Relaxed structures: P6/mmm NdGa2(10-12) on C2/m BiSe2(100)

3 cells of NdGa2(10-12) on 2 of BiSe2(100), with [10-1-1] along [010]; the film is strained by −2.0% and −4.4% in the plane and +3.2% along its normal. The learned potential PET-MAD placed the film on the substrate, for up to three pairs of terminations. DFT then relaxed up to 6 Å on each side of the interface, with the rest of the substrate held and the rest of the film rigid, and the same atoms of each slab alone.

The interface (32 Bi, 42 Ga, 21 Nd and 64 Se atoms), relaxed in r2SCAN+rVV10:
159
Lattice="8.3243 0 0 0 12.1382 0 0 0 53.76" pbc="T T F"
Se 0.021 0.497 6.512
Se 4.183 0.497 6.512
Bi 1.554 4.266 7.248
Bi 5.716 4.266 7.248
Se 2.446 6.601 7.719
Se 6.608 6.601 7.719
Bi 2.107 12.075 8.3
Bi 6.269 12.075 8.3
Se 0.016 9.944 8.47
Se 4.178 9.944 8.47
Se 3.591 4.073 9.121
Se 7.753 4.073 9.121
Se 0.013 1.92 10.11
Se 4.176 1.92 10.11
Se 0.012 8.915 10.62
Se 4.174 8.915 10.62
Bi 2.103 6.903 11
Bi 6.265 6.903 11
Se 2.044 11.706 11.701
Se 6.206 11.706 11.701
Bi 2.081 2.245 12.24
Bi 6.243 2.245 12.24
Se 0 5.174 12.39
Se 4.162 5.174 12.39
Se 2.081 8.134 13.472
Se 6.243 8.134 13.472
Bi 0 11.063 13.623
Bi 4.162 11.063 13.623
Se 0 1.593 14.194
Se 4.162 1.593 14.194
Bi 0 6.488 14.782
Bi 4.162 6.488 14.782
Se 2.081 4.425 15.122
Se 6.243 4.425 15.122
Se 2.081 11.265 15.776
Se 6.243 11.265 15.776
Se 2.081 9.092 16.742
Se 6.243 9.092 16.742
Se 2.081 3.793 17.396
Se 6.243 3.793 17.396
Bi 0 1.731 17.736
Bi 4.162 1.731 17.736
Se 0 6.626 18.324
Se 4.162 6.626 18.324
Bi 0 9.294 18.895
Bi 4.162 9.294 18.895
Se 2.081 0.084 19.046
Se 6.243 0.084 19.046
Se 0 3.045 20.128
Se 4.162 3.045 20.128
Bi 2.081 5.973 20.278
Bi 6.243 5.973 20.278
Se 2.081 8.642 20.849
Se 6.243 8.642 20.849
Bi 2.081 1.398 21.438
Bi 6.243 1.398 21.438
Se 0 11.474 21.777
Se 4.162 11.474 21.777
Se 0 6.176 22.431
Se 4.162 6.176 22.431
Se 0 4.003 23.397
Se 4.162 4.003 23.397
Se 0 10.842 24.051
Se 4.162 10.842 24.051
Bi 2.081 8.78 24.391
Bi 6.243 8.78 24.391
Se 2.081 1.536 24.979
Se 6.243 1.536 24.979
Bi 2.081 4.205 25.55
Bi 6.243 4.205 25.55
Se 0 7.133 25.701
Se 4.162 7.133 25.701
Se 2.081 10.094 26.783
Se 6.243 10.094 26.783
Bi 0 0.884 26.934
Bi 4.162 0.884 26.934
Se 4.147 3.549 27.521
Se 8.322 3.544 27.518
Bi 8.313 8.509 28.037
Bi 4.15 8.393 28.095
Se 6.194 6.394 28.433
Se 2.162 6.42 28.743
Se 2.099 0.951 29.137
Se 6.211 1.06 29.057
Se 2.146 10.836 29.896
Se 6.092 11.136 30.214
Bi 5.308 4.726 30.337
Se 2.98 6.127 30.957
Bi 3.912 11.937 31.755
Bi 0.478 4.13 31.976
Se 6.921 6.148 32.176
Se 6.713 2.352 32.472
Se 1.31 8.612 32.841
Bi 0.793 11.314 32.898
Se 4.893 10.259 33.705
Se 3.747 4.409 34.158
Nd 7.099 8.437 34.28
Nd 6.661 0.362 34.597
Nd 6.63 4.386 34.588
Ga 1.383 4.385 34.792
Ga 1.887 0.385 35.215
Ga 1.824 8.445 35.247
Ga 0.59 2.333 35.908
Ga 0.614 6.395 35.947
Ga 0.592 10.536 35.876
Nd 3.622 6.359 36.429
Nd 3.711 10.484 36.423
Nd 3.621 2.46 36.46
Ga 6.693 6.457 36.81
Ga 6.737 2.407 36.964
Ga 6.828 10.48 37.081
Ga 5.715 0.372 37.689
Ga 5.787 8.444 37.747
Ga 5.822 4.44 37.824
Nd 0.523 0.382 38.334
Nd 0.539 4.417 38.328
Nd 0.557 8.429 38.262
Ga 3.629 4.416 38.849
Ga 3.653 0.371 38.919
Ga 3.658 8.451 38.882
Ga 2.655 10.474 39.637
Ga 2.669 2.394 39.676
Ga 2.685 6.434 39.704
Nd 5.767 2.391 40.194
Nd 5.767 6.437 40.194
Nd 5.767 10.483 40.194
Ga 0.528 2.396 40.74
Ga 0.528 6.442 40.74
Ga 0.528 10.488 40.74
Ga 7.898 0.372 41.561
Ga 7.898 4.418 41.561
Ga 7.898 8.464 41.561
Nd 2.734 0.369 42.15
Nd 2.734 4.415 42.15
Nd 2.734 8.461 42.15
Ga 5.783 0.367 42.758
Ga 5.783 4.413 42.758
Ga 5.783 8.46 42.758
Ga 4.893 2.391 43.719
Ga 4.893 6.437 43.719
Ga 4.893 10.483 43.719
Nd 7.97 2.39 44.028
Nd 7.97 6.436 44.028
Nd 7.97 10.482 44.028
Ga 2.666 2.386 44.619
Ga 2.666 6.432 44.619
Ga 2.666 10.478 44.619
Ga 1.623 0.363 45.379
Ga 1.623 4.409 45.379
Ga 1.623 8.455 45.379
Nd 4.666 0.364 46.181
Nd 4.666 4.41 46.181
Nd 4.666 8.456 46.181
Ga 7.794 0.359 46.474
Ga 7.794 4.405 46.474
Ga 7.794 8.451 46.474
Ga 6.617 2.383 47.056
Ga 6.617 6.429 47.056
Ga 6.617 10.475 47.056

The strained slab of P6/mmm NdGa2(10-12) alone (42 Ga and 21 Nd atoms), relaxed in r2SCAN+rVV10:
63
Lattice="8.3243 0 0 0 12.1382 0 0 0 25.6" pbc="T T F"
Nd 6.679 0.355 6.736
Nd 6.679 4.401 6.736
Nd 6.68 8.447 6.735
Ga 1.836 0.355 7.229
Ga 1.837 4.4 7.229
Ga 1.836 8.447 7.229
Ga 0.525 2.378 7.51
Ga 0.525 6.423 7.511
Ga 0.525 10.47 7.509
Nd 3.663 2.378 8.461
Nd 3.663 6.424 8.461
Nd 3.663 10.47 8.461
Ga 6.81 2.378 8.947
Ga 6.81 6.424 8.946
Ga 6.811 10.47 8.946
Ga 5.791 0.355 9.752
Ga 5.791 4.401 9.753
Ga 5.791 8.447 9.752
Nd 0.555 0.356 10.296
Nd 0.555 4.402 10.296
Nd 0.555 8.448 10.296
Ga 3.645 0.355 10.854
Ga 3.645 4.401 10.854
Ga 3.646 8.447 10.854
Ga 2.694 2.378 11.679
Ga 2.694 6.424 11.679
Ga 2.694 10.47 11.679
Nd 5.787 2.377 12.188
Nd 5.787 6.423 12.188
Nd 5.787 10.469 12.188
Ga 0.549 2.381 12.735
Ga 0.549 6.428 12.735
Ga 0.549 10.474 12.735
Ga 7.918 0.358 13.555
Ga 7.918 4.404 13.555
Ga 7.918 8.45 13.555
Nd 2.754 0.355 14.144
Nd 2.754 4.401 14.144
Nd 2.754 8.447 14.144
Ga 5.803 0.353 14.753
Ga 5.803 4.399 14.753
Ga 5.803 8.445 14.753
Ga 4.913 2.377 15.714
Ga 4.913 6.423 15.714
Ga 4.913 10.469 15.714
Nd 7.99 2.376 16.022
Nd 7.99 6.422 16.022
Nd 7.99 10.468 16.022
Ga 2.686 2.372 16.614
Ga 2.686 6.418 16.614
Ga 2.686 10.464 16.614
Ga 1.643 0.349 17.374
Ga 1.643 4.395 17.374
Ga 1.643 8.441 17.374
Nd 4.686 0.35 18.175
Nd 4.686 4.396 18.175
Nd 4.686 8.442 18.175
Ga 7.815 0.345 18.469
Ga 7.815 4.391 18.469
Ga 7.815 8.437 18.469
Ga 6.637 2.369 19.05
Ga 6.637 6.415 19.05
Ga 6.637 10.461 19.05

The interface (32 Bi, 42 Ga, 21 Nd and 64 Se atoms), relaxed in r2SCAN+rVV10:
159
Lattice="8.3243 0 0 0 12.1382 0 0 0 53.76" pbc="T T F"
Se 0.021 0.497 6.912
Se 4.183 0.497 6.912
Bi 1.554 4.266 7.648
Bi 5.716 4.266 7.648
Se 2.446 6.601 8.119
Se 6.608 6.601 8.119
Bi 2.107 12.075 8.7
Bi 6.269 12.075 8.7
Se 0.016 9.944 8.87
Se 4.178 9.944 8.87
Se 3.591 4.073 9.521
Se 7.753 4.073 9.521
Se 0.013 1.92 10.51
Se 4.176 1.92 10.51
Se 0.012 8.915 11.02
Se 4.174 8.915 11.02
Bi 2.103 6.903 11.4
Bi 6.265 6.903 11.4
Se 2.044 11.706 12.1
Se 6.206 11.706 12.1
Bi 2.081 2.245 12.639
Bi 6.243 2.245 12.639
Se 0 5.174 12.79
Se 4.162 5.174 12.79
Se 2.081 8.134 13.872
Se 6.243 8.134 13.872
Bi 0 11.063 14.023
Bi 4.162 11.063 14.023
Se 0 1.593 14.594
Se 4.162 1.593 14.594
Bi 0 6.488 15.182
Bi 4.162 6.488 15.182
Se 2.081 4.425 15.522
Se 6.243 4.425 15.522
Se 2.081 11.265 16.176
Se 6.243 11.265 16.176
Se 2.081 9.092 17.142
Se 6.243 9.092 17.142
Se 2.081 3.793 17.796
Se 6.243 3.793 17.796
Bi 0 1.731 18.136
Bi 4.162 1.731 18.136
Se 0 6.626 18.724
Se 4.162 6.626 18.724
Bi 0 9.294 19.295
Bi 4.162 9.294 19.295
Se 2.081 0.084 19.446
Se 6.243 0.084 19.446
Se 0 3.045 20.527
Se 4.162 3.045 20.527
Bi 2.081 5.973 20.678
Bi 6.243 5.973 20.678
Se 2.081 8.642 21.249
Se 6.243 8.642 21.249
Bi 2.081 1.398 21.838
Bi 6.243 1.398 21.838
Se 0 11.474 22.177
Se 4.162 11.474 22.177
Se 0 6.176 22.831
Se 4.162 6.176 22.831
Se 0 4.003 23.797
Se 4.162 4.003 23.797
Se 0 10.842 24.451
Se 4.162 10.842 24.451
Bi 2.081 8.78 24.791
Bi 6.243 8.78 24.791
Se 2.081 1.536 25.379
Se 6.243 1.536 25.379
Bi 2.081 4.205 25.95
Bi 6.243 4.205 25.95
Se 0 7.133 26.101
Se 4.162 7.133 26.101
Se 2.081 10.094 27.183
Se 6.243 10.094 27.183
Bi 0 0.884 27.334
Bi 4.162 0.884 27.334
Se 0.026 3.588 27.839
Se 4.103 3.539 27.94
Bi 8.285 8.559 28.413
Bi 4.145 8.366 28.488
Se 6.224 6.462 28.989
Se 2.159 6.438 29.269
Se 6.336 1.266 29.428
Se 1.985 1.018 29.498
Se 1.378 10.987 30.247
Se 5.033 10.961 30.617
Bi 3.329 5.091 31.255
Se 5.757 6.447 31.363
Bi 7.377 11.975 31.517
Se 3.89 9.386 32.123
Bi 8.222 4.803 32.442
Se 5.566 2.836 32.61
Se 7.821 9.176 33.03
Se 1.928 6.731 33.176
Bi 2.701 11.713 33.26
Se 1.619 2.713 33.377
Ga 5.577 9.069 33.894
Ga 6.053 0.841 34.15
Ga 5.889 4.89 34.196
Ga 4.893 6.947 34.879
Ga 4.88 2.83 35.106
Ga 4.825 11.094 35.071
Nd 7.894 7.012 35.192
Nd 7.86 10.96 35.347
Nd 7.871 2.878 35.4
Ga 2.6 6.869 35.704
Ga 2.551 2.939 35.755
Ga 2.575 10.974 35.983
Ga 1.65 0.909 36.83
Ga 1.668 4.928 36.837
Ga 1.662 8.885 36.75
Nd 4.683 4.947 37.224
Nd 4.688 8.943 37.183
Nd 4.656 0.891 37.326
Ga 7.774 8.948 37.704
Ga 7.798 4.946 37.783
Ga 7.819 0.874 37.873
Ga 6.804 2.916 38.574
Ga 6.808 6.952 38.588
Ga 6.799 10.97 38.556
Nd 1.558 10.959 39.135
Nd 1.54 2.917 39.189
Nd 1.534 6.942 39.174
Ga 4.644 2.901 39.64
Ga 4.644 6.948 39.64
Ga 4.644 10.994 39.64
Ga 3.689 0.878 40.46
Ga 3.689 4.924 40.46
Ga 3.689 8.97 40.46
Nd 6.783 0.874 41.006
Nd 6.783 4.92 41.006
Nd 6.783 8.966 41.006
Ga 1.552 0.873 41.578
Ga 1.552 4.919 41.578
Ga 1.552 8.965 41.578
Ga 0.656 2.896 42.485
Ga 0.656 6.942 42.485
Ga 0.656 10.988 42.485
Nd 3.742 2.897 42.957
Nd 3.742 6.943 42.957
Nd 3.742 10.989 42.957
Ga 6.804 2.894 43.538
Ga 6.804 6.94 43.538
Ga 6.804 10.986 43.538
Ga 5.818 0.871 44.4
Ga 5.818 4.917 44.4
Ga 5.818 8.963 44.4
Nd 0.647 0.872 44.897
Nd 0.647 4.918 44.897
Nd 0.647 8.964 44.897
Ga 3.791 0.868 45.849
Ga 3.791 4.914 45.849
Ga 3.791 8.96 45.849
Ga 2.482 2.891 46.157
Ga 2.482 6.937 46.157
Ga 2.482 10.983 46.157
Nd 5.913 2.893 46.656
Nd 5.913 6.939 46.656
Nd 5.913 10.985 46.656

The strained slab of P6/mmm NdGa2(10-12) alone (42 Ga and 21 Nd atoms), relaxed in r2SCAN+rVV10:
63
Lattice="8.3243 0 0 0 12.1382 0 0 0 25.6" pbc="T T F"
Ga 6.127 0.926 6.574
Ga 6.127 4.972 6.574
Ga 6.128 9.018 6.575
Ga 4.899 2.949 7.266
Ga 4.899 6.995 7.266
Ga 4.899 11.041 7.266
Nd 7.931 2.949 7.696
Nd 7.932 6.995 7.697
Nd 7.932 11.042 7.696
Ga 2.69 2.949 8.26
Ga 2.691 6.995 8.262
Ga 2.691 11.042 8.261
Ga 1.669 0.926 9.08
Ga 1.668 4.972 9.079
Ga 1.668 9.018 9.079
Nd 4.723 0.927 9.636
Nd 4.723 4.973 9.636
Nd 4.724 9.019 9.637
Ga 7.831 0.926 10.128
Ga 7.831 4.972 10.129
Ga 7.831 9.018 10.129
Ga 6.898 2.949 11.008
Ga 6.898 6.995 11.009
Ga 6.898 11.041 11.009
Nd 1.627 2.949 11.525
Nd 1.628 6.995 11.525
Nd 1.627 11.041 11.525
Ga 4.722 2.953 12.035
Ga 4.722 6.999 12.035
Ga 4.722 11.045 12.035
Ga 3.767 0.929 12.856
Ga 3.767 4.975 12.856
Ga 3.767 9.021 12.856
Nd 6.861 0.925 13.402
Nd 6.861 4.971 13.402
Nd 6.861 9.017 13.402
Ga 1.63 0.924 13.974
Ga 1.63 4.97 13.974
Ga 1.63 9.016 13.974
Ga 0.734 2.947 14.881
Ga 0.734 6.993 14.881
Ga 0.734 11.039 14.881
Nd 3.82 2.948 15.352
Nd 3.82 6.994 15.352
Nd 3.82 11.04 15.352
Ga 6.881 2.945 15.934
Ga 6.881 6.991 15.934
Ga 6.881 11.037 15.934
Ga 5.896 0.922 16.796
Ga 5.896 4.968 16.796
Ga 5.896 9.014 16.796
Nd 0.725 0.923 17.293
Nd 0.725 4.969 17.293
Nd 0.725 9.015 17.293
Ga 3.869 0.919 18.245
Ga 3.869 4.965 18.245
Ga 3.869 9.011 18.245
Ga 2.56 2.942 18.553
Ga 2.56 6.989 18.553
Ga 2.56 11.035 18.553
Nd 5.991 2.944 19.051
Nd 5.991 6.99 19.051
Nd 5.991 11.036 19.051
